Relaxed structures from a DFT study of these cases:
- dichlorobis(cyclopentadienyl)hafnium adsorbed on Cu2O(100) with 5.6 bridging OH per nm² (a model of copper's native oxide)
- the reaction HfCp2Cl2 → Hf(C5H5)2Cl* + Cl* (HfCp2Cl2 = dichlorobis(cyclopentadienyl)hafnium) on Cu2O(100) with 5.6 bridging OH per nm² (a model of copper's native oxide)
- the reaction O-H* + HfCp2Cl2 → O-Hf(C5H5)2Cl* + HCl (HfCp2Cl2 = dichlorobis(cyclopentadienyl)hafnium) on Cu2O(100) with 5.6 bridging OH per nm² (a model of copper's native oxide)
- the reaction O-H* + HfCp2Cl2 → O-Hf(C5H5)Cl2* + CpH (HfCp2Cl2 = dichlorobis(cyclopentadienyl)hafnium) on Cu2O(100) with 5.6 bridging OH per nm² (a model of copper's native oxide)

They can include metastable forms and reference structures, such as a clean host or a free molecule. Learned potentials proposed many of the starting structures, and made any amorphous part.

A slab (Cu64H16O40), relaxed in r2SCAN+rVV10 with the first 56 atoms held:
120
Lattice="11.9648 0 0 0 11.9648 0 0 0 30" pbc="T T F"
H 2.984 0.804 6.008
H 8.967 0.816 6.012
H 5.975 3.802 6.002
H 11.955 3.81 6.005
H 2.991 6.791 6.003
H 8.97 6.787 6
H -0.001 9.783 6.015
H 5.982 9.79 6.003
O 5.976 2.989 6.521
O 11.957 2.994 6.521
O 2.989 5.976 6.522
O 8.971 5.975 6.521
O 5.98 8.975 6.521
O 11.962 8.967 6.53
O 2.984 11.954 6.526
O 8.966 11.963 6.525
Cu 1.565 0.014 7.71
Cu 4.402 0.014 7.711
Cu 7.549 0.019 7.712
Cu 10.384 0.017 7.71
Cu 1.411 3.013 7.706
Cu 4.558 3.011 7.706
Cu 7.394 3.013 7.707
Cu 10.54 3.014 7.707
Cu 1.57 6.001 7.706
Cu 4.406 5.999 7.708
Cu 7.552 5.999 7.706
Cu 10.388 6.001 7.708
Cu 1.416 8.988 7.714
Cu 4.563 8.997 7.706
Cu 7.397 8.995 7.708
Cu 10.542 8.988 7.713
O 5.975 0.001 8.656
O 2.984 2.988 8.651
O 8.967 2.99 8.653
O 5.98 5.982 8.652
O 11.962 5.983 8.652
O 2.992 8.972 8.655
O 8.968 8.971 8.656
O 11.957 11.963 8.655
Cu 2.983 1.487 9.714
Cu 5.978 1.505 9.71
Cu 8.969 1.488 9.714
Cu 11.958 1.503 9.708
Cu 2.985 4.491 9.708
Cu 5.98 4.481 9.716
Cu 8.97 4.493 9.71
Cu 11.96 4.482 9.714
Cu 2.989 7.469 9.715
Cu 5.978 7.486 9.708
Cu 8.969 7.469 9.718
Cu 11.961 7.485 9.71
Cu 2.986 10.476 9.71
Cu 5.977 10.464 9.718
Cu 8.969 10.476 9.71
Cu 11.958 10.46 9.715
O 5.973 2.99 10.792
O 11.95 2.989 10.789
O 2.992 5.977 10.789
O 8.977 5.978 10.791
O -0.001 8.97 10.79
O 5.982 8.971 10.79
O 2.989 11.962 10.792
O 8.976 11.962 10.789
Cu 1.476 2.985 11.866
Cu 4.477 2.988 11.862
Cu 7.463 2.987 11.867
Cu 10.459 2.984 11.867
Cu 1.503 5.974 11.865
Cu 4.489 5.979 11.857
Cu 7.488 5.976 11.868
Cu 10.468 5.976 11.867
Cu 1.492 8.968 11.861
Cu 4.492 8.965 11.867
Cu 7.477 8.968 11.859
Cu 10.476 8.966 11.867
Cu 1.505 11.958 11.874
Cu 4.488 11.954 11.856
Cu 7.488 11.954 11.866
Cu 10.468 11.96 11.866
O 2.977 2.984 12.931
O 8.96 2.985 12.931
O 0.006 5.974 12.928
O 5.986 5.981 12.926
O 2.99 8.964 12.925
O 8.977 8.965 12.925
O 5.986 11.95 12.923
O 0.004 11.957 12.932
Cu 3.027 1.411 13.879
Cu 8.974 1.413 13.877
Cu 5.975 1.558 13.868
Cu 11.962 1.566 13.876
Cu 5.969 4.407 13.87
Cu 11.961 4.403 13.875
Cu 3.027 4.553 13.885
Cu 8.974 4.556 13.878
Cu 3.006 7.389 13.867
Cu 8.989 7.397 13.877
Cu 0.019 7.546 13.876
Cu 5.997 7.553 13.875
Cu 0.019 10.385 13.878
Cu 6 10.38 13.875
Cu 3.009 10.542 13.863
Cu 8.987 10.535 13.875
O 6.019 2.982 15.044
O 11.921 2.985 15.058
O 3.006 5.977 15.065
O 8.931 5.979 15.055
O 5.966 8.967 15.065
O 11.958 8.965 15.06
O 3.012 11.953 15.061
O 8.934 11.954 15.052
H 0.757 2.987 15.597
H 5.229 2.977 15.596
H 3.828 6.01 15.57
H 9.716 5.967 15.615
H 0.801 8.964 15.588
H 6.775 8.965 15.592
H 3.837 11.922 15.561
H 9.725 11.963 15.606

A slab (C10Cl2Cu64H26HfO40), relaxed in r2SCAN+rVV10 with the first 56 atoms held:
143
Lattice="11.9648 0 0 0 11.9648 0 0 0 30" pbc="T T F"
H 2.984 0.804 6.008
H 8.967 0.816 6.012
H 5.975 3.802 6.002
H 11.955 3.81 6.005
H 2.991 6.791 6.003
H 8.97 6.787 6
H -0.001 9.783 6.015
H 5.982 9.79 6.003
O 5.976 2.989 6.521
O 11.957 2.994 6.521
O 2.989 5.976 6.522
O 8.971 5.975 6.521
O 5.98 8.975 6.521
O 11.962 8.967 6.53
O 2.984 11.954 6.526
O 8.966 11.963 6.525
Cu 1.565 0.014 7.71
Cu 4.402 0.014 7.711
Cu 7.549 0.019 7.712
Cu 10.384 0.017 7.71
Cu 1.411 3.013 7.706
Cu 4.558 3.011 7.706
Cu 7.394 3.013 7.707
Cu 10.54 3.014 7.707
Cu 1.57 6.001 7.706
Cu 4.406 5.999 7.708
Cu 7.552 5.999 7.706
Cu 10.388 6.001 7.708
Cu 1.416 8.988 7.714
Cu 4.563 8.997 7.706
Cu 7.397 8.995 7.708
Cu 10.542 8.988 7.713
O 5.975 0.001 8.656
O 2.984 2.988 8.651
O 8.967 2.99 8.653
O 5.98 5.982 8.652
O 11.962 5.983 8.652
O 2.992 8.972 8.655
O 8.968 8.971 8.656
O 11.957 11.963 8.655
Cu 2.983 1.487 9.714
Cu 5.978 1.505 9.71
Cu 8.969 1.488 9.714
Cu 11.958 1.503 9.708
Cu 2.985 4.491 9.708
Cu 5.98 4.481 9.716
Cu 8.97 4.493 9.71
Cu 11.96 4.482 9.714
Cu 2.989 7.469 9.715
Cu 5.978 7.486 9.708
Cu 8.969 7.469 9.718
Cu 11.961 7.485 9.71
Cu 2.986 10.476 9.71
Cu 5.977 10.464 9.718
Cu 8.969 10.476 9.71
Cu 11.958 10.46 9.715
O 6.042 2.991 10.79
O 11.95 2.991 10.786
O 2.968 5.978 10.8
O 8.985 5.976 10.803
O 5.943 8.971 10.78
O 11.928 8.971 10.787
O 3.003 11.959 10.786
O 8.971 11.963 10.794
Cu 1.485 3.003 11.845
Cu 4.536 2.979 11.838
Cu 1.464 5.977 11.843
Cu 4.489 5.959 11.814
Cu 7.441 8.961 11.832
Cu 10.405 8.955 11.817
Cu 4.499 0.013 11.855
Cu 7.482 0.009 11.878
Cu 10.469 0.035 11.865
Cu 7.524 2.99 11.882
Cu 10.488 2.986 11.896
Cu 7.478 5.955 11.866
Cu 10.473 5.956 11.893
Cu 4.479 8.914 11.884
Cu 1.449 8.97 11.863
Cu 1.519 11.957 11.869
O 0.018 0.034 12.924
O 5.978 0.034 12.941
O 3.012 2.946 12.855
O 5.95 5.947 12.91
O 2.959 8.939 12.906
O 8.924 8.944 12.902
O 9.007 2.983 12.974
O 0.017 5.965 12.962
Cu 3.059 1.355 13.817
Cu 6.091 7.524 13.836
Cu 11.73 7.564 13.841
Cu 6.028 10.393 13.838
Cu 11.653 10.421 13.8
Cu 3.131 10.524 13.83
Cu 8.914 10.533 13.843
Cu 8.955 1.402 13.906
Cu 0.1 1.584 13.907
Cu 6.102 1.589 13.914
Cu 0.056 4.397 13.913
Cu 6.075 4.396 13.888
Cu 9.003 4.559 13.914
Cu 8.925 7.376 13.875
Cu 3.31 3.878 14.409
Cu 2.452 7.966 14.356
O 11.258 8.998 14.915
O 6.085 8.954 15.009
O 3.263 11.928 15.022
O 0.138 2.989 15.108
O 6.303 3.005 15.085
O 9.012 5.983 15.099
O 8.878 11.929 15.064
H 6.926 8.998 15.483
H 0.998 3.019 15.552
H 8.202 5.93 15.622
H 9.679 11.905 15.601
H 5.586 3.031 15.734
H 11.818 9.116 15.697
H 2.536 11.848 15.654
H 2.403 6.201 15.933
O 2.066 7.126 15.949
Cl 3.459 4.469 16.422
H 4.783 7.23 16.649
H 11.131 6.819 16.719
H 4.371 9.856 16.821
Cl 1.192 10.251 17.096
C 4.432 7.753 17.525
C 4.206 9.14 17.614
C 11.63 6.919 17.674
H 0.892 5.061 17.782
Hf 1.954 8.034 17.776
C 0.574 5.988 18.236
H 10.917 8.888 18.41
C 11.516 8.005 18.564
C 4.034 7.159 18.746
C 3.702 9.418 18.913
H 4.078 6.105 18.976
H 3.416 10.391 19.282
C 1.015 6.5 19.476
C 3.607 8.201 19.616
C 0.398 7.762 19.675
H 1.704 6.015 20.149
H 0.53 8.413 20.527
H 3.261 8.08 20.631

A slab (Cu64H16O40), relaxed in r2SCAN+rVV10 with the first 56 atoms held:
120
Lattice="11.9648 0 0 0 11.9648 0 0 0 30" pbc="T T F"
H 2.984 0.804 6.008
H 8.967 0.816 6.012
H 5.975 3.802 6.002
H 11.955 3.81 6.005
H 2.991 6.791 6.003
H 8.97 6.787 6
H -0.001 9.783 6.015
H 5.982 9.79 6.003
O 5.976 2.989 6.521
O 11.957 2.994 6.521
O 2.989 5.976 6.522
O 8.971 5.975 6.521
O 5.98 8.975 6.521
O 11.962 8.967 6.53
O 2.984 11.954 6.526
O 8.966 11.963 6.525
Cu 1.565 0.014 7.71
Cu 4.402 0.014 7.711
Cu 7.549 0.019 7.712
Cu 10.384 0.017 7.71
Cu 1.411 3.013 7.706
Cu 4.558 3.011 7.706
Cu 7.394 3.013 7.707
Cu 10.54 3.014 7.707
Cu 1.57 6.001 7.706
Cu 4.406 5.999 7.708
Cu 7.552 5.999 7.706
Cu 10.388 6.001 7.708
Cu 1.416 8.988 7.714
Cu 4.563 8.997 7.706
Cu 7.397 8.995 7.708
Cu 10.542 8.988 7.713
O 5.975 0.001 8.656
O 2.984 2.988 8.651
O 8.967 2.99 8.653
O 5.98 5.982 8.652
O 11.962 5.983 8.652
O 2.992 8.972 8.655
O 8.968 8.971 8.656
O 11.957 11.963 8.655
Cu 2.983 1.487 9.714
Cu 5.978 1.505 9.71
Cu 8.969 1.488 9.714
Cu 11.958 1.503 9.708
Cu 2.985 4.491 9.708
Cu 5.98 4.481 9.716
Cu 8.97 4.493 9.71
Cu 11.96 4.482 9.714
Cu 2.989 7.469 9.715
Cu 5.978 7.486 9.708
Cu 8.969 7.469 9.718
Cu 11.961 7.485 9.71
Cu 2.986 10.476 9.71
Cu 5.977 10.464 9.718
Cu 8.969 10.476 9.71
Cu 11.958 10.46 9.715
O 5.977 2.99 10.793
O 11.953 2.99 10.786
O 3.004 5.977 10.79
O 8.969 5.978 10.791
O 5.979 8.971 10.792
O 11.95 8.97 10.791
O 2.967 11.962 10.793
O 8.984 11.962 10.789
Cu 4.471 11.961 11.848
Cu 1.476 2.986 11.865
Cu 4.481 2.986 11.862
Cu 7.469 2.988 11.865
Cu 10.466 2.987 11.866
Cu 1.512 5.975 11.861
Cu 4.498 5.975 11.863
Cu 7.486 5.974 11.876
Cu 10.464 5.976 11.862
Cu 1.474 8.968 11.867
Cu 4.48 8.966 11.857
Cu 7.466 8.969 11.872
Cu 10.463 8.964 11.872
Cu 1.485 11.955 11.88
Cu 7.491 11.959 11.86
Cu 10.465 11.958 11.878
O 2.978 2.988 12.926
O 8.967 2.986 12.926
O 0.009 5.973 12.913
O 5.989 5.975 12.941
O 2.979 8.968 12.924
O 8.964 8.967 12.933
O 5.977 11.956 12.905
O 11.958 11.953 12.95
Cu 3.006 1.413 13.871
Cu 8.966 1.42 13.878
Cu 5.966 1.556 13.865
Cu 11.961 1.566 13.887
Cu 0.004 4.411 13.873
Cu 5.98 4.394 13.877
Cu 3.014 4.562 13.873
Cu 8.965 4.552 13.88
Cu 3.01 7.393 13.871
Cu 8.957 7.399 13.883
Cu 0.01 7.534 13.874
Cu 5.971 7.556 13.876
Cu 5.954 10.391 13.864
Cu 11.959 10.378 13.889
Cu 3.004 10.542 13.87
Cu 8.966 10.535 13.883
O 8.884 5.974 15.049
O 9.03 11.962 15.046
O 5.991 2.968 15.057
O 11.916 2.996 15.053
O 3.027 5.978 15.067
O 11.924 8.947 15.056
O 5.955 8.981 15.059
O 3.011 11.959 15.063
H 3.871 5.98 15.535
H 5.117 8.974 15.539
H 3.85 11.959 15.539
H 0.736 2.993 15.614
H 5.175 2.977 15.571
H 9.647 5.976 15.64
H 0.746 8.954 15.613
H 8.266 11.963 15.634

A slab (C10ClCu64H25HfO40), relaxed in r2SCAN+rVV10 with the first 56 atoms held:
141
Lattice="11.9648 0 0 0 11.9648 0 0 0 30" pbc="T T F"
H 2.984 0.804 6.008
H 8.967 0.816 6.012
H 5.975 3.802 6.002
H 11.955 3.81 6.005
H 2.991 6.791 6.003
H 8.97 6.787 6
H -0.001 9.783 6.015
H 5.982 9.79 6.003
O 5.976 2.989 6.521
O 11.957 2.994 6.521
O 2.989 5.976 6.522
O 8.971 5.975 6.521
O 5.98 8.975 6.521
O 11.962 8.967 6.53
O 2.984 11.954 6.526
O 8.966 11.963 6.525
Cu 1.565 0.014 7.71
Cu 4.402 0.014 7.711
Cu 7.549 0.019 7.712
Cu 10.384 0.017 7.71
Cu 1.411 3.013 7.706
Cu 4.558 3.011 7.706
Cu 7.394 3.013 7.707
Cu 10.54 3.014 7.707
Cu 1.57 6.001 7.706
Cu 4.406 5.999 7.708
Cu 7.552 5.999 7.706
Cu 10.388 6.001 7.708
Cu 1.416 8.988 7.714
Cu 4.563 8.997 7.706
Cu 7.397 8.995 7.708
Cu 10.542 8.988 7.713
O 5.975 0.001 8.656
O 2.984 2.988 8.651
O 8.967 2.99 8.653
O 5.98 5.982 8.652
O 11.962 5.983 8.652
O 2.992 8.972 8.655
O 8.968 8.971 8.656
O 11.957 11.963 8.655
Cu 2.983 1.487 9.714
Cu 5.978 1.505 9.71
Cu 8.969 1.488 9.714
Cu 11.958 1.503 9.708
Cu 2.985 4.491 9.708
Cu 5.98 4.481 9.716
Cu 8.97 4.493 9.71
Cu 11.96 4.482 9.714
Cu 2.989 7.469 9.715
Cu 5.978 7.486 9.708
Cu 8.969 7.469 9.718
Cu 11.961 7.485 9.71
Cu 2.986 10.476 9.71
Cu 5.977 10.464 9.718
Cu 8.969 10.476 9.71
Cu 11.958 10.46 9.715
O 0.015 2.99 10.789
O 5.972 2.991 10.792
O 3.005 5.976 10.785
O 8.964 5.978 10.781
O 0.002 8.969 10.795
O 5.952 8.97 10.792
O 2.969 11.963 10.801
O 8.978 11.963 10.788
Cu 1.509 5.991 11.843
Cu 10.464 5.989 11.833
Cu 1.508 2.941 11.869
Cu 4.483 2.937 11.873
Cu 7.465 2.985 11.868
Cu 10.488 2.983 11.868
Cu 4.498 5.982 11.852
Cu 7.489 5.981 11.865
Cu 1.496 9.013 11.875
Cu 4.455 9.013 11.868
Cu 7.445 8.975 11.866
Cu 10.469 8.974 11.868
Cu 1.488 11.949 11.895
Cu 4.459 11.956 11.881
Cu 7.486 11.955 11.859
Cu 10.464 11.953 11.868
O 5.984 0.001 12.915
O 8.974 2.983 12.916
O 0.001 5.992 12.882
O 5.994 5.977 12.919
O 8.953 8.979 12.914
O 2.996 2.87 12.961
O 2.978 9.084 12.966
O 11.943 11.95 12.953
Cu 0.062 1.596 13.84
Cu 5.958 1.594 13.827
Cu 0.045 4.42 13.82
Cu 3.02 4.484 13.84
Cu 2.97 7.436 13.806
Cu 9.011 1.423 13.877
Cu 5.951 4.407 13.857
Cu 9.027 4.552 13.865
Cu 9.013 7.412 13.863
Cu 0.05 7.544 13.857
Cu 5.897 7.549 13.854
Cu 0.049 10.345 13.857
Cu 5.876 10.39 13.852
Cu 9.007 10.535 13.879
Cu 2.962 10.68 13.933
Cu 2.961 1.353 14.015
O 2.944 5.96 14.941
O 0.183 3.023 15.022
O 5.907 2.994 15.047
O 9.012 5.982 15.027
O 5.81 8.965 15.025
O 9.129 11.962 15.041
O 0.089 8.936 15.058
O 2.945 0.021 15.269
H 1.102 3.063 15.324
H 5.033 3.006 15.46
H 3.712 6.012 15.523
H 0.947 8.912 15.513
H 4.944 8.941 15.466
H 9.815 5.99 15.562
H 8.405 0.001 15.678
H 11.903 11.819 15.912
H 5.525 0.957 16.229
Cl 2.952 8.986 16.725
H 5.884 10.335 16.781
C 0.385 11.834 16.897
C 5.213 0.456 17.135
H 0.951 2.006 17.149
Hf 2.889 11.439 17.144
C 5.396 11.058 17.418
C 0.939 1.001 17.541
H 0.202 9.725 17.543
C 0.521 10.732 17.76
C 4.492 1.039 18.206
H 4.208 2.077 18.296
C 4.825 10.795 18.693
C 1.384 0.597 18.821
C 1.149 11.176 18.952
C 4.293 0.028 19.189
H 4.795 9.833 19.183
H 1.827 1.243 19.562
H 1.4 10.562 19.804
H 3.797 0.153 20.137

A slab (C10ClCu64H25HfO40), relaxed in r2SCAN+rVV10 with the first 56 atoms held:
141
Lattice="11.9648 0 0 0 11.9648 0 0 0 30" pbc="T T F"
H 2.984 0.804 6.008
H 8.967 0.816 6.012
H 5.975 3.802 6.002
H 11.955 3.81 6.005
H 2.991 6.791 6.003
H 8.97 6.787 6
H -0.001 9.783 6.015
H 5.982 9.79 6.003
O 5.976 2.989 6.521
O 11.957 2.994 6.521
O 2.989 5.976 6.522
O 8.971 5.975 6.521
O 5.98 8.975 6.521
O 11.962 8.967 6.53
O 2.984 11.954 6.526
O 8.966 11.963 6.525
Cu 1.565 0.014 7.71
Cu 4.402 0.014 7.711
Cu 7.549 0.019 7.712
Cu 10.384 0.017 7.71
Cu 1.411 3.013 7.706
Cu 4.558 3.011 7.706
Cu 7.394 3.013 7.707
Cu 10.54 3.014 7.707
Cu 1.57 6.001 7.706
Cu 4.406 5.999 7.708
Cu 7.552 5.999 7.706
Cu 10.388 6.001 7.708
Cu 1.416 8.988 7.714
Cu 4.563 8.997 7.706
Cu 7.397 8.995 7.708
Cu 10.542 8.988 7.713
O 5.975 0.001 8.656
O 2.984 2.988 8.651
O 8.967 2.99 8.653
O 5.98 5.982 8.652
O 11.962 5.983 8.652
O 2.992 8.972 8.655
O 8.968 8.971 8.656
O 11.957 11.963 8.655
Cu 2.983 1.487 9.714
Cu 5.978 1.505 9.71
Cu 8.969 1.488 9.714
Cu 11.958 1.503 9.708
Cu 2.985 4.491 9.708
Cu 5.98 4.481 9.716
Cu 8.97 4.493 9.71
Cu 11.96 4.482 9.714
Cu 2.989 7.469 9.715
Cu 5.978 7.486 9.708
Cu 8.969 7.469 9.718
Cu 11.961 7.485 9.71
Cu 2.986 10.476 9.71
Cu 5.977 10.464 9.718
Cu 8.969 10.476 9.71
Cu 11.958 10.46 9.715
O 2.994 -0.001 10.794
O 0.007 2.99 10.789
O 5.945 2.991 10.792
O 2.979 5.975 10.783
O 8.985 5.978 10.789
O 5.968 8.97 10.79
O 11.956 8.969 10.795
O 8.98 11.962 10.791
Cu 7.45 2.99 11.848
Cu 10.464 2.979 11.844
Cu 4.473 5.974 11.847
Cu 4.483 0.004 11.877
Cu 1.48 2.947 11.893
Cu 4.467 2.957 11.891
Cu 1.497 5.984 11.862
Cu 7.49 5.98 11.852
Cu 10.478 5.997 11.858
Cu 1.488 9.004 11.867
Cu 4.464 9.002 11.854
Cu 7.455 8.974 11.873
Cu 10.47 8.972 11.882
Cu 1.514 11.946 11.885
Cu 10.471 11.933 11.864
Cu 7.485 11.959 11.857
O 5.993 0.017 12.929
O 8.957 2.982 12.905
O 0.006 5.996 12.928
O 5.981 5.968 12.892
O 8.957 8.979 12.932
O 2.981 9.065 12.941
O 0.002 11.919 12.93
O 2.972 2.901 12.967
Cu 6.029 1.635 13.818
Cu 11.878 1.551 13.827
Cu 11.891 4.414 13.849
Cu 2.959 7.442 13.822
Cu 5.899 7.532 13.843
Cu 5.903 10.364 13.811
Cu 8.955 1.42 13.875
Cu 5.991 4.416 13.863
Cu 2.966 4.5 13.863
Cu 9 4.556 13.856
Cu 8.972 7.401 13.867
Cu 0.076 7.552 13.899
Cu 0.071 10.342 13.875
Cu 8.98 10.543 13.888
Cu 3.038 10.664 13.89
Cu 3.048 1.369 13.98
O 11.829 2.978 15.009
O 2.876 5.977 14.956
O 8.972 5.973 15.043
O 5.842 8.952 15.008
O 9.061 0.006 15.059
O 6.019 3.016 15.068
O 0.097 8.952 15.095
O 3.114 0.014 15.198
H 6.869 3.039 15.527
H 10.98 2.957 15.469
H 4.979 8.948 15.456
H 3.609 6.002 15.583
H 9.791 6.007 15.552
H 0.938 8.942 15.581
H 5.931 0.129 15.743
H 8.321 11.943 15.677
H 0.104 11.346 16.205
H 1.086 1.863 16.491
C 5.62 0.054 16.778
Cl 3.032 9.073 16.78
Hf 3.163 11.539 17.095
C 0.642 11.723 17.064
C 1.157 1.065 17.217
H 4.94 2.128 17.212
H 5.922 9.87 17.22
C 5.059 1.107 17.546
C 5.587 10.842 17.545
C 0.956 10.989 18.232
H 0.712 9.953 18.408
C 1.797 1.135 18.474
C 4.731 0.573 18.818
C 5.025 11.161 18.809
H 2.272 2.012 18.885
C 1.671 11.834 19.106
H 4.308 1.121 19.644
H 4.858 10.467 19.62
H 2.063 11.562 20.074

A slab (Cu64H16O40), relaxed in r2SCAN+rVV10 with the first 56 atoms held:
120
Lattice="11.9648 0 0 0 11.9648 0 0 0 30" pbc="T T F"
H 2.984 0.804 6.008
H 8.967 0.816 6.012
H 5.975 3.802 6.002
H 11.955 3.81 6.005
H 2.991 6.791 6.003
H 8.97 6.787 6
H -0.001 9.783 6.015
H 5.982 9.79 6.003
O 5.976 2.989 6.521
O 11.957 2.994 6.521
O 2.989 5.976 6.522
O 8.971 5.975 6.521
O 5.98 8.975 6.521
O 11.962 8.967 6.53
O 2.984 11.954 6.526
O 8.966 11.963 6.525
Cu 1.565 0.014 7.71
Cu 4.402 0.014 7.711
Cu 7.549 0.019 7.712
Cu 10.384 0.017 7.71
Cu 1.411 3.013 7.706
Cu 4.558 3.011 7.706
Cu 7.394 3.013 7.707
Cu 10.54 3.014 7.707
Cu 1.57 6.001 7.706
Cu 4.406 5.999 7.708
Cu 7.552 5.999 7.706
Cu 10.388 6.001 7.708
Cu 1.416 8.988 7.714
Cu 4.563 8.997 7.706
Cu 7.397 8.995 7.708
Cu 10.542 8.988 7.713
O 5.975 0.001 8.656
O 2.984 2.988 8.651
O 8.967 2.99 8.653
O 5.98 5.982 8.652
O 11.962 5.983 8.652
O 2.992 8.972 8.655
O 8.968 8.971 8.656
O 11.957 11.963 8.655
Cu 2.983 1.487 9.714
Cu 5.978 1.505 9.71
Cu 8.969 1.488 9.714
Cu 11.958 1.503 9.708
Cu 2.985 4.491 9.708
Cu 5.98 4.481 9.716
Cu 8.97 4.493 9.71
Cu 11.96 4.482 9.714
Cu 2.989 7.469 9.715
Cu 5.978 7.486 9.708
Cu 8.969 7.469 9.718
Cu 11.961 7.485 9.71
Cu 2.986 10.476 9.71
Cu 5.977 10.464 9.718
Cu 8.969 10.476 9.71
Cu 11.958 10.46 9.715
O 5.981 2.99 10.791
O 11.958 2.989 10.789
O 3.007 5.977 10.791
O 8.954 5.978 10.79
O 5.982 8.971 10.79
O 11.96 8.97 10.793
O 2.957 11.962 10.793
O 8.979 11.962 10.789
Cu 1.485 2.989 11.863
Cu 4.489 2.984 11.864
Cu 7.473 2.985 11.865
Cu 10.471 2.986 11.869
Cu 1.509 5.977 11.853
Cu 4.496 5.976 11.871
Cu 7.474 5.975 11.879
Cu 10.451 5.976 11.855
Cu 1.488 8.962 11.865
Cu 4.491 8.968 11.865
Cu 7.475 8.968 11.862
Cu 10.472 8.966 11.871
Cu 1.468 11.957 11.871
Cu 4.451 11.958 11.861
Cu 7.477 11.96 11.851
Cu 10.454 11.958 11.885
O 2.987 2.985 12.927
O 8.97 2.984 12.927
O 0 5.975 12.898
O 2.99 8.963 12.929
O 8.971 8.964 12.928
O 5.964 11.959 12.897
O 5.983 5.974 12.954
O 11.946 11.956 12.958
Cu 2.95 1.409 13.872
Cu 8.948 1.416 13.877
Cu 0.001 1.573 13.89
Cu 5.971 1.555 13.859
Cu 5.97 4.393 13.889
Cu 11.953 4.412 13.858
Cu 3.018 4.559 13.873
Cu 8.939 4.551 13.88
Cu 3.019 7.388 13.873
Cu 8.939 7.398 13.881
Cu 11.953 7.536 13.859
Cu 5.977 7.555 13.888
Cu 0.001 10.375 13.892
Cu 5.975 10.397 13.859
Cu 2.953 10.54 13.872
Cu 8.949 10.532 13.877
O 8.835 5.973 15.047
O 8.994 11.957 15.046
O 6.017 2.96 15.056
O 11.93 3.007 15.055
O 3.007 5.973 15.07
O 11.931 8.94 15.057
O 6.03 8.99 15.052
O 2.954 11.957 15.066
H 2.118 11.956 15.549
H 5.231 2.941 15.614
H 0.771 3.036 15.586
H 3.839 5.973 15.559
H 0.772 8.911 15.587
H 5.25 9.009 15.619
H 8.213 11.956 15.612
H 9.581 5.974 15.657

A slab (C5Cl2Cu64H20HfO40), relaxed in r2SCAN+rVV10 with the first 56 atoms held:
132
Lattice="11.9648 0 0 0 11.9648 0 0 0 30" pbc="T T F"
H 2.984 0.804 6.008
H 8.967 0.816 6.012
H 5.975 3.802 6.002
H 11.955 3.81 6.005
H 2.991 6.791 6.003
H 8.97 6.787 6
H -0.001 9.783 6.015
H 5.982 9.79 6.003
O 5.976 2.989 6.521
O 11.957 2.994 6.521
O 2.989 5.976 6.522
O 8.971 5.975 6.521
O 5.98 8.975 6.521
O 11.962 8.967 6.53
O 2.984 11.954 6.526
O 8.966 11.963 6.525
Cu 1.565 0.014 7.71
Cu 4.402 0.014 7.711
Cu 7.549 0.019 7.712
Cu 10.384 0.017 7.71
Cu 1.411 3.013 7.706
Cu 4.558 3.011 7.706
Cu 7.394 3.013 7.707
Cu 10.54 3.014 7.707
Cu 1.57 6.001 7.706
Cu 4.406 5.999 7.708
Cu 7.552 5.999 7.706
Cu 10.388 6.001 7.708
Cu 1.416 8.988 7.714
Cu 4.563 8.997 7.706
Cu 7.397 8.995 7.708
Cu 10.542 8.988 7.713
O 5.975 0.001 8.656
O 2.984 2.988 8.651
O 8.967 2.99 8.653
O 5.98 5.982 8.652
O 11.962 5.983 8.652
O 2.992 8.972 8.655
O 8.968 8.971 8.656
O 11.957 11.963 8.655
Cu 2.983 1.487 9.714
Cu 5.978 1.505 9.71
Cu 8.969 1.488 9.714
Cu 11.958 1.503 9.708
Cu 2.985 4.491 9.708
Cu 5.98 4.481 9.716
Cu 8.97 4.493 9.71
Cu 11.96 4.482 9.714
Cu 2.989 7.469 9.715
Cu 5.978 7.486 9.708
Cu 8.969 7.469 9.718
Cu 11.961 7.485 9.71
Cu 2.986 10.476 9.71
Cu 5.977 10.464 9.718
Cu 8.969 10.476 9.71
Cu 11.958 10.46 9.715
O 5.959 2.989 10.793
O 11.935 2.989 10.786
O 3.011 5.977 10.791
O 8.984 5.978 10.791
O 5.978 8.971 10.787
O 11.915 8.971 10.79
O 2.985 11.961 10.792
O 9.006 11.962 10.792
Cu 4.493 0.007 11.846
Cu 4.469 8.941 11.833
Cu 7.508 0.012 11.858
Cu 10.486 0.002 11.888
Cu 1.458 2.998 11.863
Cu 4.455 3 11.855
Cu 7.445 2.984 11.875
Cu 10.447 2.986 11.866
Cu 4.503 5.949 11.87
Cu 1.518 5.98 11.861
Cu 7.502 5.951 11.875
Cu 10.474 5.983 11.87
Cu 1.441 8.952 11.859
Cu 7.455 8.962 11.878
Cu 10.431 8.971 11.877
Cu 1.505 11.961 11.882
O 5.997 0.018 12.906
O 2.956 2.994 12.924
O 8.947 2.983 12.928
O 6.005 5.924 12.937
O 0.02 6 12.92
O 2.96 8.929 12.889
O 0.019 0.005 12.96
O 8.94 8.962 12.953
Cu 3.025 1.346 13.763
Cu 5.942 7.514 13.849
Cu 5.935 10.372 13.794
Cu 3.044 10.512 13.81
Cu 8.961 1.425 13.891
Cu 5.884 1.572 13.885
Cu 11.917 1.578 13.905
Cu 5.908 4.366 13.906
Cu 11.931 4.435 13.875
Cu 8.958 4.545 13.889
Cu 2.952 4.582 13.862
Cu 2.98 7.39 13.886
Cu 8.947 7.388 13.895
Cu 11.902 7.551 13.895
Cu 11.869 10.404 13.907
Cu 8.946 10.534 13.896
O 11.816 3.02 15.045
O 5.844 8.961 15
O 3.1 11.911 14.981
O 9.022 0 15.055
O 5.809 2.96 15.107
O 2.926 5.986 15.079
O 8.881 5.963 15.063
O 11.716 8.969 15.054
H 4.954 8.952 15.378
H 4.937 2.992 15.528
H 3.734 5.95 15.606
H 9.653 5.963 15.642
H 8.271 0.009 15.66
H 0.604 3.03 15.654
H 0.425 9.01 15.742
H 5.675 11.052 16.344
Hf 2.918 0.485 16.797
Cl 2.75 2.886 16.779
C 5.125 11.396 17.21
Cl 0.757 11.655 17.298
H 5.814 1.534 17.444
H 3.862 9.627 17.725
C 5.196 0.718 17.79
C 4.16 10.647 17.926
C 4.302 0.751 18.893
C 3.663 11.464 18.978
H 4.114 1.606 19.525
H 2.902 11.182 19.69
